Relaxed crystal structures

Ba3Sn4Ge2 (P-3m1), relaxed in r2SCAN:
{"group": "P-3m1", "cell": {"a": 4.557, "c": 16.668}, "sites": [["Ba", "1a", 0, 0, 0], ["Ba", "2c", 0, 0, 0.3248], ["Sn", "2d", "1/3", "2/3", 0.1393], ["Ge", "2d", "1/3", "2/3", 0.7983], ["Sn", "2d", "1/3", "2/3", 0.4644]]}

Ba3Sn4Ge2 (C2/m), relaxed in r2SCAN:
{"group": "C2/m", "cell": {"a": 7.881, "b": 13.654, "c": 5.577, "beta": 89.83}, "sites": [["Ba", "2a", 0, 0, 0], ["Ba", "4g", 0, 0.3342, 0], ["Ge", "4i", 0.3496, 0, 0.3943], ["Sn", "8j", 0.1744, 0.1593, 0.5915]]}

Ba3Pb4Ge2 (P-3m1), relaxed in r2SCAN:
{"group": "P-3m1", "cell": {"a": 4.711, "c": 16.329}, "sites": [["Ba", "1a", 0, 0, 0], ["Ba", "2c", 0, 0, 0.3226], ["Pb", "2d", "1/3", "2/3", 0.1363], ["Ge", "2d", "1/3", "2/3", 0.7967], ["Pb", "2d", "1/3", "2/3", 0.4598]]}

Ba3Sn4Ge2 (Pnma), relaxed in r2SCAN:
{"group": "Pnma", "cell": {"a": 9.602, "b": 21.766, "c": 12.193}, "sites": [["Ba", "4c", 0.0114, 0.25, 0.1905], ["Ba", "8d", 0.0151, 0.586, 0.1972], ["Ba", "4c", 0.3438, 0.25, 0.9019], ["Ba", "8d", 0.347, 0.5831, 0.9036], ["Ge", "4c", 0.2021, 0.25, 0.4525], ["Ge", "8d", 0.2021, 0.5832, 0.4528], ["Ge", "4c", 0.4213, 0.25, 0.5813], ["Sn", "8d", 0.4422, 0.5822, 0.5878], ["Sn", "8d", 0.1914, 0.1838, 0.643], ["Sn", "8d", 0.1898, 0.5165, 0.6448], ["Sn", "8d", 0.1907, 0.65, 0.6444]]}

Ba3Sn4Ge2 (P3m1), relaxed in r2SCAN:
{"group": "P3m1", "cell": {"a": 4.553, "c": 16.706}, "sites": [["Ba", "1a", 0, 0, 0], ["Ba", "1a", 0, 0, 0.325], ["Ba", "1a", 0, 0, 0.651], ["Sn", "1b", "1/3", "2/3", 0.141], ["Ge", "1c", "2/3", "1/3", 0.204], ["Sn", "1b", "1/3", "2/3", 0.4674], ["Ge", "1c", "2/3", "1/3", 0.5303], ["Sn", "1b", "1/3", "2/3", 0.7927], ["Sn", "1c", "2/3", "1/3", 0.8641]]}
